Relaxed point defects in Mg2ZnO3 (P-3m1)

Each is one defect in a periodic cell, named by the atoms that it adds and removes. Nearby atoms may have rearranged, and its site needn't be the most stable one. Unless it was free, the lattice is the bulk crystal's, which may come from another functional.

One interstitial F atom (FMg80O120Zn40, charge -1), relaxed in r2SCAN:
241
Lattice="-5.9825 10.3619 -7.3067 -5.9825 10.3619 7.3067 7.4781 12.9524 0" pbc="T T T"
Zn -2.983 15.541 -7.302
Zn 0.005 20.72 -7.301
O -4.469 11.236 -6.673
O -6 13.834 -6.035
O -2.978 13.833 -6.035
O -4.486 16.409 -6.039
O -1.492 16.413 -6.045
O -2.99 18.995 -6.038
O -0.005 18.989 -6.046
O -1.501 21.584 -6.042
O 1.491 21.57 -6.033
O -0.018 24.182 -6.033
Mg -4.479 9.383 -4.857
Mg -2.912 12.134 -4.877
Mg -6.079 12.153 -4.857
Mg -1.493 14.693 -4.858
Mg -5.988 17.278 -4.853
Mg -2.991 17.275 -4.854
Mg -0.002 17.266 -4.863
Mg 1.481 19.845 -4.856
Mg -4.489 19.859 -4.857
Mg -1.502 19.854 -4.855
Mg -3.002 22.45 -4.858
Mg -1.517 25.037 -4.857
Mg -4.491 14.707 -4.834
Mg -0.021 22.439 -4.832
F -4.502 11.216 -4.506
O 1.502 12.953 -3.651
O 0.004 15.543 -3.654
O -1.499 18.132 -3.651
O 1.492 18.12 -3.656
O -1.48 12.96 -3.647
O -6.016 15.599 -3.641
O -2.97 15.594 -3.643
O -4.492 18.144 -3.643
O -3.007 20.72 -3.648
O -0.037 20.672 -3.643
O 2.989 20.691 -3.644
O -1.562 23.31 -3.644
O -0.03 25.918 -3.644
O -2.767 10.22 -3.52
O -4.498 13.216 -3.52
O 1.256 23.177 -3.502
Mg -4.497 11.218 -2.507
Mg 4.482 16.401 -2.453
Mg -1.488 6.03 -2.442
Mg -2.959 8.607 -2.413
Mg 0.012 8.623 -2.435
Mg -1.465 11.203 -2.418
Mg 1.507 11.217 -2.44
Mg -0.002 13.814 -2.443
Mg 2.988 13.815 -2.445
Mg -5.991 13.856 -2.413
Mg -2.997 13.851 -2.418
Mg -7.487 16.418 -2.443
Mg -4.493 16.42 -2.436
Mg -1.5 16.415 -2.443
Mg 1.493 16.402 -2.448
Mg -5.99 19.002 -2.443
Mg -3 18.998 -2.439
Mg -0.014 18.987 -2.444
Mg 2.988 18.988 -2.445
Mg -4.495 21.589 -2.443
Mg -1.513 21.581 -2.438
Mg 1.456 21.56 -2.412
Mg -3.011 24.174 -2.445
Mg -0.045 24.158 -2.411
Mg -1.506 26.77 -2.446
O -1.503 4.322 -1.269
O -2.992 6.892 -1.259
O 0.015 6.89 -1.253
O -4.491 9.486 -1.253
O -5.995 12.091 -1.253
O -2.989 12.089 -1.257
O 0.011 12.088 -1.258
O 2.995 12.086 -1.261
O -7.493 14.686 -1.259
O -1.492 14.686 -1.26
O 1.493 14.679 -1.268
O 4.47 14.676 -1.269
O -8.973 17.26 -1.27
O -5.994 17.289 -1.254
O -2.995 17.284 -1.252
O -0.004 17.266 -1.264
O 2.986 17.263 -1.271
O -1.514 19.849 -1.254
O 1.486 19.842 -1.259
O -7.482 19.863 -1.271
O -4.498 19.864 -1.257
O -3.012 22.447 -1.257
O -5.975 22.452 -1.269
O -4.494 25.043 -1.269
O -1.517 25.044 -1.26
O -3 27.631 -1.272
O -1.448 9.465 -1.194
O 1.513 9.489 -1.25
O -4.494 14.735 -1.195
O -0.057 22.42 -1.191
Zn -8.932 20.705 -0.094
Zn -1.475 2.576 -0.027
Zn -0.007 5.177 0.007
Zn -1.492 7.762 0.013
Zn 1.495 7.765 0.008
Zn -2.998 10.36 -0.013
Zn 0.007 10.353 0.011
Zn 2.995 10.361 0.005
Zn -4.49 12.945 -0.014
Zn -1.503 12.948 -0.002
Zn 1.496 12.954 -0.004
Zn 4.486 12.958 0.005
Zn -0.001 15.543 -0.004
Zn 2.995 15.543 -0.004
Zn -5.988 15.55 0.013
Zn -2.997 15.554 0.009
Zn -7.485 18.128 0.007
Zn -4.495 18.134 0.007
Zn -1.504 18.135 0.004
Zn 1.492 18.13 -0.005
Zn 4.486 18.122 -0.005
Zn -10.471 18.155 -0.025
Zn -5.982 20.73 0.006
Zn -2.997 20.725 0.005
Zn -0.016 20.72 0.01
Zn 2.987 20.723 -0.001
Zn -7.503 23.299 -0.031
Zn -4.5 23.311 0.001
Zn -1.512 23.307 0.011
Zn 1.495 23.313 -0.014
Zn -5.987 25.897 -0.001
Zn -2.997 25.904 -0.005
Zn -0.002 25.9 -0.001
Zn -7.475 28.493 0.001
Zn -4.485 28.498 -0.003
Zn -1.504 28.498 -0.005
O 0.003 13.822 1.248
O 2.985 18.987 1.248
O -1.508 26.768 1.248
O -1.505 6.053 1.262
O -2.997 8.631 1.258
O 0.007 8.63 1.283
O -4.491 11.224 1.253
O -1.494 11.228 1.258
O 1.493 11.225 1.265
O -5.99 13.813 1.258
O -2.99 13.819 1.257
O 2.979 13.816 1.258
O -7.475 16.394 1.263
O -4.488 16.416 1.284
O -1.5 16.408 1.264
O 1.49 16.407 1.258
O 4.48 16.405 1.258
O -8.967 18.971 1.272
O -5.98 18.995 1.27
O -2.995 18.996 1.271
O -0.007 18.996 1.263
O -7.457 21.588 1.273
O -4.481 21.583 1.267
O -1.51 21.578 1.284
O 1.49 21.579 1.259
O -5.983 24.175 1.26
O -2.995 24.174 1.262
O -0.011 24.177 1.259
O -4.49 26.765 1.258
O -2.995 29.353 1.259
Mg -1.507 4.336 2.449
Mg -3.003 6.908 2.434
Mg -4.493 9.498 2.433
Mg -1.504 9.501 2.434
Mg -5.987 12.085 2.433
Mg -2.996 12.088 2.432
Mg -0.004 12.096 2.433
Mg -7.485 14.669 2.434
Mg -4.489 14.672 2.434
Mg -1.493 14.678 2.432
Mg 1.488 14.681 2.441
Mg -8.963 17.251 2.45
Mg -2.993 17.271 2.45
Mg -0.004 17.27 2.441
Mg 2.985 17.27 2.439
Mg 1.495 19.855 2.434
Mg -2.993 22.446 2.449
Mg -0.002 22.449 2.434
Mg -4.49 25.038 2.44
Mg -1.501 25.044 2.433
Mg -2.995 27.627 2.439
Mg -5.978 17.261 2.454
Mg -7.456 19.842 2.473
Mg -4.478 19.857 2.455
Mg -1.5 19.858 2.45
Mg -5.968 22.444 2.451
O -2.991 10.361 3.624
O -0.002 10.365 3.65
O -4.489 12.955 3.624
O -1.477 12.967 3.615
O 1.48 12.954 3.647
O -2.987 15.545 3.65
O -0.003 15.548 3.646
O 2.976 15.547 3.648
O 1.487 18.13 3.646
O 4.475 18.135 3.647
O 2.984 20.698 3.618
O -1.501 23.312 3.65
O 1.485 23.308 3.625
O -2.998 25.9 3.645
O -0.026 25.911 3.619
O -1.5 28.484 3.648
O -1.507 7.782 3.65
O -5.978 15.529 3.65
O -7.444 18.076 3.667
O -4.476 18.125 3.665
O -1.494 18.131 3.658
O -5.924 20.715 3.667
O -2.978 20.72 3.664
O -0.003 20.717 3.651
Mg -3.001 8.625 4.827
Mg -1.489 11.237 4.825
Mg -5.996 13.814 4.827
Mg -2.978 13.819 4.825
Mg 1.496 21.573 4.83
Mg -0.012 24.183 4.83
Mg -4.489 11.225 4.872
Mg -0.004 13.817 4.854
Mg -4.483 16.399 4.864
Mg -1.493 16.406 4.864
Mg 1.49 16.407 4.859
Mg -2.987 18.993 4.87
Mg 0 18.993 4.864
Mg 2.986 18.996 4.854
Mg -1.492 21.586 4.864
O -4.492 9.409 5.929
O -6.062 12.13 5.929
O -2.912 12.136 5.919
O -4.484 14.678 6.036
O -1.489 14.692 6.036
O -2.987 17.264 6.048
O 0 17.268 6.041
O 1.485 19.847 6.037
O -1.492 19.859 6.047
O -0.002 22.448 6.041
Zn -4.482 13.001 7.217
Zn 1.471 23.296 7.229

One interstitial F atom (FMg80O120Zn40, charge +1), relaxed in r2SCAN:
241
Lattice="-5.9825 10.3619 -7.3067 -5.9825 10.3619 7.3067 7.4781 12.9524 0" pbc="T T T"
Zn 0.003 20.703 -7.298
O -1.465 21.604 -6.051
O -5.958 13.763 -6.041
O -3.012 13.782 -6.043
O -4.483 16.395 -6.049
O -1.502 16.399 -6.048
O -2.988 18.994 -6.047
O -0.002 18.985 -6.044
O 1.576 21.489 -6.031
F -4.34 11.217 -5.856
O 0.687 23.847 -5.918
Mg -4.475 14.687 -4.859
Mg -1.49 14.688 -4.861
Mg -5.979 17.268 -4.861
Mg -2.988 17.27 -4.861
Mg -0.003 17.263 -4.861
Mg -1.497 19.85 -4.864
Mg 1.515 19.815 -4.855
Mg -4.483 19.862 -4.866
Mg -4.47 9.422 -4.797
Mg -2.901 12.116 -4.793
Mg 0.041 22.347 -4.801
Mg -5.923 12.159 -4.718
O -5.98 15.53 -3.658
O -2.989 15.538 -3.656
O -0.005 15.543 -3.659
O -7.472 18.129 -3.657
O -4.482 18.129 -3.661
O -1.496 18.132 -3.657
O 1.497 18.127 -3.655
O -2.982 20.727 -3.664
O -1.473 23.325 -3.681
O -0.005 25.896 -3.663
O -4.465 7.747 -3.629
O -5.918 10.335 -3.582
O -2.973 10.358 -3.637
O -4.456 12.954 -3.629
O -1.477 12.959 -3.64
O -8.977 15.55 -3.643
O 0.011 20.702 -3.639
O -4.493 23.315 -3.648
Mg -1.491 6.048 -2.453
Mg 1.493 11.224 -2.454
Mg 2.97 13.832 -2.48
Mg 4.464 16.412 -2.476
Mg -5.967 18.992 -2.455
Mg -4.482 21.587 -2.453
Mg -2.972 8.624 -2.422
Mg 0.007 8.634 -2.446
Mg -4.462 11.207 -2.399
Mg -1.479 11.219 -2.422
Mg -5.98 13.834 -2.41
Mg -2.983 13.826 -2.421
Mg 0.002 13.822 -2.442
Mg -7.477 16.405 -2.448
Mg -4.481 16.407 -2.444
Mg -1.493 16.408 -2.444
Mg 1.49 16.407 -2.449
Mg -2.986 18.996 -2.447
Mg 0.002 18.99 -2.439
Mg 2.995 18.989 -2.436
Mg -1.499 21.582 -2.439
Mg 1.513 21.574 -2.404
Mg -3.005 24.175 -2.434
Mg 0.004 24.167 -2.436
Mg -1.503 26.78 -2.429
O 4.434 14.708 -1.354
O -1.481 4.337 -1.287
O -2.979 6.899 -1.254
O 0.005 6.91 -1.268
O -1.483 9.495 -1.256
O 1.497 9.498 -1.268
O -5.979 12.093 -1.257
O -2.981 12.089 -1.251
O 0.005 12.089 -1.26
O 2.973 12.076 -1.294
O -7.48 14.682 -1.262
O -4.485 14.684 -1.258
O -1.496 14.683 -1.26
O 1.483 14.683 -1.27
O -8.972 17.281 -1.257
O -5.98 17.268 -1.269
O -2.991 17.27 -1.267
O -0.004 17.272 -1.266
O 2.987 17.277 -1.269
O -7.452 19.849 -1.29
O -4.481 19.861 -1.271
O -1.496 19.859 -1.266
O 1.498 19.856 -1.254
O -5.991 22.444 -1.259
O -0.003 22.447 -1.26
O -2.992 22.451 -1.271
O -4.497 25.041 -1.259
O -1.498 25.041 -1.273
O -2.998 27.636 -1.258
O -4.466 9.486 -1.23
Zn -1.507 2.731 -0.107
Zn 4.345 12.893 -0.098
Zn -8.84 20.67 -0.058
Zn 0.007 5.225 0.001
Zn -4.489 7.773 0.014
Zn -1.492 7.776 0.003
Zn 1.497 7.777 -0.004
Zn 2.98 10.339 -0.002
Zn -2.984 10.358 0.015
Zn 0.004 10.361 0.003
Zn -4.486 12.953 0.008
Zn -1.501 12.956 0.006
Zn 1.453 12.968 0.006
Zn -5.977 15.544 0.002
Zn -2.987 15.548 0.002
Zn 2.992 15.546 -0.008
Zn -0.002 15.551 0
Zn -7.459 18.114 -0.004
Zn -4.479 18.13 -0.005
Zn -1.496 18.133 -0.003
Zn 1.489 18.13 0
Zn 4.457 18.162 0.009
Zn -5.943 20.722 -0.004
Zn -2.983 20.722 -0.005
Zn -0.003 20.721 0.002
Zn -7.472 23.317 0.004
Zn -4.486 23.317 -0.004
Zn -1.497 23.313 -0.003
Zn 1.493 23.313 0.008
Zn -5.981 25.906 -0.002
Zn -2.993 25.903 -0.001
Zn -0.001 25.899 0.001
Zn -4.489 28.489 -0.001
Zn -1.493 28.482 0.001
Zn -2.969 31.035 0.019
O 5.45 14.132 0.98
O -2.997 24.175 1.249
O -1.481 6.038 1.26
O -2.982 8.633 1.272
O 0.009 8.628 1.26
O -4.486 11.226 1.269
O -1.493 11.222 1.267
O 1.503 11.22 1.254
O -5.982 13.817 1.26
O -3 13.816 1.266
O -0.037 13.815 1.27
O 2.891 13.832 1.266
O -7.477 16.412 1.259
O -4.489 16.41 1.257
O -1.505 16.41 1.262
O 1.472 16.419 1.265
O 4.428 16.493 1.271
O -8.969 19.031 1.26
O -5.986 19.001 1.253
O -2.997 18.997 1.257
O -0.008 19 1.258
O 2.976 19.028 1.271
O -7.488 21.584 1.264
O -4.488 21.589 1.256
O -1.501 21.587 1.253
O 1.491 21.597 1.268
O -5.992 24.174 1.262
O 0 24.177 1.259
O -4.496 26.767 1.251
O -1.49 26.761 1.254
O -2.968 29.327 1.268
Mg -1.51 4.318 2.437
Mg -2.989 6.909 2.446
Mg -4.484 9.5 2.441
Mg -1.487 9.496 2.441
Mg -5.983 12.088 2.438
Mg -2.988 12.09 2.441
Mg 0.002 12.088 2.443
Mg 2.995 12.102 2.432
Mg -7.476 14.678 2.436
Mg -4.486 14.684 2.436
Mg -1.509 14.683 2.443
Mg 1.451 14.687 2.444
Mg -5.977 17.271 2.439
Mg -2.994 17.271 2.44
Mg -0.013 17.275 2.443
Mg 2.962 17.303 2.445
Mg -4.484 19.858 2.439
Mg -1.501 19.858 2.433
Mg 1.484 19.864 2.436
Mg -5.965 22.451 2.442
Mg -2.991 22.45 2.434
Mg -0.007 22.453 2.435
Mg -4.492 25.045 2.434
Mg -1.501 25.039 2.43
Mg -2.991 27.618 2.437
Mg 4.366 14.745 2.5
Mg -8.96 17.255 2.45
Mg -7.466 19.859 2.453
O 0.007 10.361 3.647
O -7.472 12.953 3.642
O -8.968 15.538 3.65
O -5.979 15.546 3.643
O -4.488 18.136 3.647
O -2.994 20.72 3.643
O -0.005 20.72 3.641
O -4.49 23.315 3.641
O -1.5 23.311 3.634
O -3.006 25.91 3.622
O -4.486 7.776 3.657
O -5.981 10.362 3.662
O -2.986 10.364 3.66
O -1.503 12.949 3.666
O -4.482 12.954 3.659
O -2.995 15.544 3.652
O -0.015 15.544 3.659
O 2.962 15.559 3.674
O -7.473 18.132 3.65
O -1.502 18.136 3.65
O 1.486 18.142 3.657
O -5.979 20.726 3.651
Mg -2.979 8.623 4.842
Mg -4.477 11.235 4.844
Mg -1.481 11.226 4.847
Mg -5.98 13.826 4.825
Mg -1.503 21.575 4.831
Mg 1.487 21.558 4.817
Mg -0.028 24.192 4.845
Mg -2.986 13.825 4.852
Mg -0.003 13.815 4.866
Mg -4.485 16.416 4.851
Mg -1.501 16.41 4.858
Mg 1.484 16.411 4.866
Mg -2.991 18.997 4.856
Mg -0.007 18.996 4.859
Mg 2.988 18.997 4.865
O -4.451 9.51 6.049
O -4.491 14.698 6.026
O -1.508 14.675 6.048
O -2.993 17.273 6.044
O -0.007 17.272 6.043
O -1.499 19.867 6.044
O 1.494 19.868 6.039
O -0.017 22.44 6.01
O -5.962 12.085 6.061
O -3.016 12.07 6.091
Zn 1.516 23.163 7.092
Zn -4.495 13.053 7.241
Zn -2.976 15.563 7.304
Zn -1.493 18.133 7.303

One interstitial F atom (FMg80O120Zn40, charge +2, atomic moments summing to 0.9 μB), relaxed in r2SCAN:
241
Lattice="-5.9825 10.3619 -7.3067 -5.9825 10.3619 7.3067 7.4781 12.9524 0" pbc="T T T"
Zn -0.008 20.696 -7.302
O -1.463 21.624 -6.057
O -5.972 13.741 -6.047
O -3.017 13.779 -6.043
O -4.486 16.391 -6.05
O -1.502 16.399 -6.048
O -2.987 18.996 -6.048
O 0 18.993 -6.044
O 1.572 21.519 -6.038
F -4.365 11.217 -5.854
O 0.654 23.847 -5.932
Mg -7.483 14.677 -4.863
Mg -4.473 14.685 -4.857
Mg -1.49 14.687 -4.86
Mg -5.978 17.265 -4.86
Mg -2.987 17.266 -4.859
Mg -0.003 17.263 -4.86
Mg -1.497 19.843 -4.861
Mg 1.512 19.817 -4.852
Mg -4.484 19.859 -4.864
Mg -2.99 22.453 -4.868
Mg -4.464 9.425 -4.793
Mg -2.903 12.115 -4.795
Mg 0.033 22.341 -4.777
Mg -5.917 12.152 -4.707
O -5.979 15.523 -3.66
O -2.988 15.536 -3.655
O -0.003 15.542 -3.657
O -4.481 18.126 -3.662
O -1.495 18.13 -3.657
O 1.499 18.127 -3.654
O -2.978 20.726 -3.666
O -1.472 23.325 -3.681
O -0.007 25.888 -3.666
O -4.469 7.749 -3.631
O -5.926 10.338 -3.59
O -2.977 10.358 -3.639
O -4.456 12.953 -3.628
O -1.478 12.957 -3.64
O 0.011 20.699 -3.637
O -1.498 28.492 -3.65
Mg -1.49 6.05 -2.461
Mg 1.49 11.22 -2.462
Mg 2.968 13.833 -2.49
Mg 1.488 16.408 -2.453
Mg 4.462 16.413 -2.484
Mg -5.965 18.989 -2.456
Mg -4.483 21.584 -2.452
Mg -2.971 8.625 -2.425
Mg 0.007 8.634 -2.45
Mg -4.46 11.207 -2.397
Mg -1.48 11.219 -2.427
Mg -5.977 13.833 -2.407
Mg -2.981 13.826 -2.421
Mg 0.001 13.823 -2.446
Mg -7.474 16.402 -2.449
Mg -4.479 16.406 -2.445
Mg -1.494 16.407 -2.445
Mg -2.986 18.992 -2.446
Mg 0.001 18.986 -2.438
Mg 2.993 18.987 -2.44
Mg -1.502 21.577 -2.43
Mg 1.515 21.572 -2.4
Mg -3.009 24.172 -2.425
Mg 0.003 24.166 -2.426
Mg -1.503 26.781 -2.423
O -1.486 4.332 -1.287
O -2.979 6.894 -1.253
O 0.001 6.91 -1.269
O -1.484 9.495 -1.257
O 1.497 9.502 -1.268
O -5.979 12.091 -1.256
O 0.011 12.091 -1.258
O 2.977 12.084 -1.291
O -7.481 14.681 -1.262
O -4.484 14.682 -1.256
O -1.492 14.681 -1.257
O 1.491 14.682 -1.267
O 4.442 14.701 -1.336
O -8.975 17.279 -1.258
O -5.98 17.264 -1.271
O -2.99 17.268 -1.266
O 0.001 17.268 -1.263
O 2.994 17.272 -1.263
O -7.452 19.846 -1.293
O -4.478 19.859 -1.272
O -1.494 19.857 -1.264
O 1.502 19.854 -1.252
O -5.99 22.443 -1.261
O -0.001 22.445 -1.26
O -2.992 22.45 -1.27
O -4.497 25.041 -1.258
O -1.499 25.041 -1.271
O -2.998 27.638 -1.257
O -4.466 9.484 -1.232
O -2.978 12.088 -1.25
Zn -1.503 2.743 -0.119
Zn 4.335 12.894 -0.11
Zn -8.834 20.67 -0.06
Zn 0.014 5.231 -0.003
Zn -1.49 7.778 0.001
Zn 1.498 7.774 -0.007
Zn 2.973 10.329 -0.004
Zn -2.984 10.357 0.016
Zn 0 10.356 0.002
Zn -4.487 12.953 0.009
Zn -1.508 12.954 0.005
Zn 1.439 12.963 0.001
Zn -5.976 15.543 0.002
Zn -2.989 15.549 0.002
Zn -0.008 15.553 0
Zn 2.977 15.552 -0.018
Zn -7.454 18.112 -0.007
Zn -4.478 18.128 -0.006
Zn -1.498 18.132 -0.002
Zn 1.484 18.131 0
Zn 4.456 18.176 0.002
Zn -5.94 20.72 -0.006
Zn -2.984 20.718 -0.004
Zn -0.005 20.718 0.003
Zn 2.986 20.728 0.014
Zn -7.47 23.317 0.003
Zn -4.488 23.315 -0.003
Zn -1.499 23.311 0
Zn 1.493 23.313 0.01
Zn -8.956 25.924 -0.002
Zn -5.982 25.903 -0.002
Zn -2.996 25.902 0.001
Zn -0.002 25.898 0.003
Zn -4.491 28.486 -0.001
Zn -1.492 28.48 0
Zn -2.965 31.033 0.013
O 5.448 14.136 0.982
O 1.507 11.223 1.249
O -2.997 24.175 1.25
O -1.485 6.024 1.253
O -2.981 8.626 1.268
O 0.009 8.624 1.257
O -4.486 11.223 1.268
O -1.491 11.22 1.263
O -5.982 13.814 1.26
O -2.996 13.813 1.264
O -0.024 13.812 1.267
O 2.914 13.82 1.251
O -7.48 16.411 1.256
O -4.489 16.407 1.256
O -1.502 16.407 1.261
O 1.482 16.412 1.265
O 4.449 16.469 1.257
O -8.978 19.03 1.254
O -5.988 18.999 1.25
O -2.997 18.994 1.257
O -0.005 18.996 1.259
O 2.986 19.012 1.266
O -7.493 21.583 1.262
O -4.489 21.587 1.255
O -1.5 21.585 1.254
O 1.493 21.59 1.267
O -5.993 24.173 1.262
O 0 24.175 1.258
O -4.495 26.77 1.252
O -1.492 26.763 1.253
O -2.974 29.339 1.265
Mg -2.987 6.905 2.446
Mg -4.482 9.496 2.441
Mg -1.486 9.494 2.441
Mg -5.982 12.086 2.437
Mg -2.987 12.088 2.441
Mg 0.001 12.083 2.445
Mg -7.476 14.678 2.434
Mg -4.485 14.684 2.436
Mg -1.508 14.683 2.446
Mg 1.45 14.688 2.45
Mg -8.96 17.256 2.448
Mg -5.977 17.27 2.438
Mg -2.994 17.27 2.44
Mg -0.014 17.274 2.445
Mg -4.485 19.857 2.438
Mg -1.501 19.855 2.433
Mg 1.485 19.859 2.437
Mg -5.967 22.449 2.441
Mg -2.992 22.448 2.432
Mg -0.007 22.45 2.434
Mg -4.494 25.045 2.432
Mg -1.502 25.038 2.427
Mg -2.993 27.62 2.436
Mg 4.363 14.74 2.529
Mg 2.959 17.297 2.451
Mg -7.466 19.858 2.45
O -1.49 7.761 3.647
O 0.008 10.359 3.645
O -7.474 12.951 3.645
O -8.969 15.539 3.648
O -5.982 15.545 3.643
O -7.476 18.133 3.648
O -4.489 18.135 3.647
O -5.982 20.725 3.65
O -2.995 20.72 3.645
O -0.004 20.719 3.643
O -4.49 23.314 3.642
O -1.501 23.311 3.637
O -3.004 25.91 3.626
O -4.485 7.77 3.654
O -5.981 10.359 3.665
O -2.985 10.361 3.657
O -1.501 12.948 3.664
O -4.483 12.951 3.658
O 1.495 12.954 3.653
O -2.995 15.543 3.652
O -0.013 15.543 3.658
O 2.961 15.558 3.674
O -1.502 18.135 3.651
O 1.487 18.139 3.658
Mg -2.977 8.621 4.838
Mg -4.473 11.234 4.839
Mg -1.48 11.224 4.845
Mg -5.976 13.826 4.819
Mg -4.485 16.415 4.848
Mg -1.502 21.571 4.824
Mg 1.49 21.554 4.811
Mg -0.025 24.19 4.836
Mg -2.985 13.824 4.85
Mg -0.005 13.815 4.867
Mg -1.502 16.409 4.858
Mg 1.48 16.411 4.871
Mg -2.993 18.994 4.854
Mg -0.009 18.993 4.857
Mg 2.987 18.995 4.864
O -4.451 9.505 6.044
O -4.497 14.696 6.027
O -1.511 14.675 6.049
O -2.996 17.273 6.045
O -0.009 17.275 6.046
O -1.5 19.87 6.046
O 1.493 19.876 6.045
O -0.03 22.45 6.024
O -5.973 12.081 6.069
O -3.02 12.068 6.091
Zn 1.527 23.163 7.079
Zn -4.489 13.053 7.241
Zn -1.496 18.127 7.303

One interstitial P atom (Mg32O48PZn16, charge -1), loosely relaxed in r2SCAN:
97
Lattice="8.9737 5.181 0 1.4956 7.7714 -7.3067 1.4956 7.7714 7.3067" pbc="T T T"
Zn 1.614 7.838 -7.237
Zn 6.274 10.537 -7.229
O 7.533 11.258 -5.984
O 2.858 8.555 -5.772
Mg 4.486 9.5 -4.862
Mg 2.969 6.895 -4.775
Mg 7.497 9.497 -4.78
Mg 5.992 12.109 -4.778
Mg 8.994 12.1 -4.837
Mg 10.45 14.668 -4.775
O 2.987 5.202 -3.664
O 8.99 15.528 -3.663
O 4.482 7.756 -3.579
O 7.502 7.752 -3.577
O 2.976 10.367 -3.578
O 6.004 10.374 -3.57
O 8.968 10.372 -3.639
O 7.486 12.944 -3.638
O 10.427 12.928 -3.567
O 4.482 12.984 -3.578
Mg 8.98 8.626 -2.452
Mg 1.481 6.062 -2.416
Mg 4.486 6.074 -2.414
Mg 2.992 8.637 -2.413
Mg 5.98 8.643 -2.424
Mg 4.493 11.222 -2.424
Mg 7.48 11.227 -2.418
Mg 5.976 13.828 -2.45
Mg 8.982 13.795 -2.416
Mg 10.493 16.39 -2.414
O 1.47 4.379 -1.3
O 4.515 4.386 -1.317
O 8.906 6.887 -1.28
O 8.963 12.083 -1.25
O 4.431 14.631 -1.28
O 7.517 14.627 -1.298
O 9.044 17.262 -1.315
O 2.98 6.908 -1.233
O 5.974 6.927 -1.248
O 4.487 9.502 -1.227
O 7.49 9.497 -1.226
O 3.002 12.072 -1.248
O 5.988 12.1 -1.226
O 10.459 14.67 -1.233
Zn 6.027 5.239 -0.004
Zn 1.5 7.774 0.012
Zn 4.455 7.759 0.019
Zn 7.415 7.769 0.003
Zn 2.956 10.339 0.017
Zn 5.971 10.357 0.018
Zn 8.972 10.416 0.002
Zn 4.454 12.902 0.001
Zn 7.526 12.926 0.002
Zn 10.537 18.145 -0.005
Zn 1.225 2.749 0.096
Zn 3 5.051 0.057
Zn 5.983 15.235 0.105
Zn 8.863 15.617 0.056
O 4.506 6.025 1.235
O 7.5 11.237 1.246
O 10.459 16.435 1.235
O 1.479 6.044 1.268
O 7.472 6.058 1.278
O 2.979 8.628 1.267
O 5.983 8.637 1.261
O 8.933 8.662 1.324
O 4.484 11.223 1.259
O 2.999 13.803 1.277
O 5.985 13.764 1.325
O 8.967 13.799 1.27
O 2.993 3.606 1.53
O 7.608 16.33 1.529
Mg 2.988 6.87 2.415
Mg 5.974 6.886 2.424
Mg 7.485 9.519 2.429
Mg 2.966 12.094 2.422
Mg 6.004 12.081 2.428
Mg 8.98 12.091 2.449
Mg 10.436 14.698 2.416
Mg 1.5 4.342 2.535
Mg 4.475 9.491 2.469
Mg 7.503 14.67 2.536
O 4.482 7.669 3.54
O 2.901 10.411 3.54
O 6.068 10.411 3.543
O 10.435 12.934 3.635
O 8.985 10.369 3.661
O 7.491 12.959 3.661
Mg 2.875 8.567 4.758
Mg 6.087 8.573 4.768
Mg 7.481 11.228 4.836
Mg 4.487 11.345 4.766
Mg 1.475 6.032 4.882
Mg 8.955 13.806 4.884
O 4.477 9.491 5.201
O 8.957 12.081 6.067
P 4.496 9.504 6.797

One interstitial P atom (Mg32O48PZn16, charge +1), loosely relaxed in r2SCAN:
97
Lattice="8.9737 5.181 0 1.4956 7.7714 -7.3067 1.4956 7.7714 7.3067" pbc="T T T"
Zn 6.109 10.442 -7.199
O 7.535 11.263 -6.019
O 2.916 8.589 -5.838
Mg 9.002 12.104 -4.855
Mg 3 6.885 -4.807
Mg 4.53 9.53 -4.765
Mg 7.526 9.527 -4.82
Mg 6.03 12.122 -4.818
Mg 10.457 14.699 -4.806
O 8.99 10.373 -3.655
O 7.5 12.962 -3.658
O 3 5.185 -3.646
O 4.508 7.781 -3.616
O 7.486 7.773 -3.639
O 3.009 10.376 -3.613
O 6.011 10.38 -3.594
O 10.464 12.948 -3.614
O 4.491 12.963 -3.636
O 8.984 15.55 -3.649
Mg 8.965 8.638 -2.496
Mg 7.494 11.237 -2.451
Mg 5.985 13.805 -2.509
Mg 1.504 6.069 -2.449
Mg 4.491 6.052 -2.425
Mg 3.003 8.641 -2.426
Mg 5.997 8.64 -2.418
Mg 4.498 11.237 -2.419
Mg 9.002 13.812 -2.449
Mg 10.477 16.406 -2.425
O 1.491 4.391 -1.342
O 5.974 6.909 -1.25
O 8.917 6.887 -1.307
O 2.986 12.078 -1.251
O 8.987 12.095 -1.268
O 4.437 14.628 -1.318
O 7.543 14.639 -1.344
O 4.474 4.296 -1.239
O 2.999 6.911 -1.245
O 4.503 9.508 -1.242
O 7.512 9.506 -1.229
O 6.004 12.117 -1.226
O 10.478 14.685 -1.245
O 8.952 17.273 -1.241
Zn 6.18 14.955 -0.053
Zn 1.151 3.067 -0.015
Zn 3.032 5.194 0.021
Zn 5.993 5.202 0.011
Zn 1.524 7.791 -0.001
Zn 4.478 7.779 0.009
Zn 7.415 7.762 0.007
Zn 2.993 10.351 0.012
Zn 5.97 10.354 0.019
Zn 8.922 10.482 0.011
Zn 7.565 12.84 0.012
Zn 4.434 12.887 0.01
Zn 8.994 15.577 0.018
Zn 10.49 18.133 0.013
O 1.482 6.03 1.249
O 8.948 13.822 1.249
O 4.506 6.061 1.258
O 7.498 6.066 1.261
O 2.981 8.63 1.261
O 5.983 8.645 1.263
O 4.493 11.22 1.266
O 7.486 11.23 1.285
O 3.02 13.821 1.26
O 10.488 16.417 1.259
O 3.098 3.537 1.361
O 8.924 8.686 1.364
O 5.999 13.741 1.369
O 7.586 16.48 1.354
Mg 2.988 6.896 2.422
Mg 5.989 6.916 2.435
Mg 4.483 9.498 2.438
Mg 2.997 12.09 2.439
Mg 10.456 14.688 2.421
Mg 1.521 4.33 2.504
Mg 7.471 9.519 2.467
Mg 5.996 12.07 2.468
Mg 8.971 12.092 2.473
Mg 7.493 14.703 2.494
O 4.479 7.752 3.607
O 2.968 10.366 3.613
O 6.002 10.373 3.627
O 10.445 12.943 3.624
O 8.974 10.368 3.682
O 7.481 12.954 3.682
Mg 2.935 8.602 4.735
Mg 6.025 8.61 4.805
Mg 4.487 11.271 4.806
Mg 1.471 6.03 4.861
Mg 7.47 11.223 4.878
Mg 8.951 13.805 4.861
O 4.517 9.51 5.726
O 8.958 12.081 6.063
P 3.888 9.129 7.241
Zn 10.442 12.938 7.303
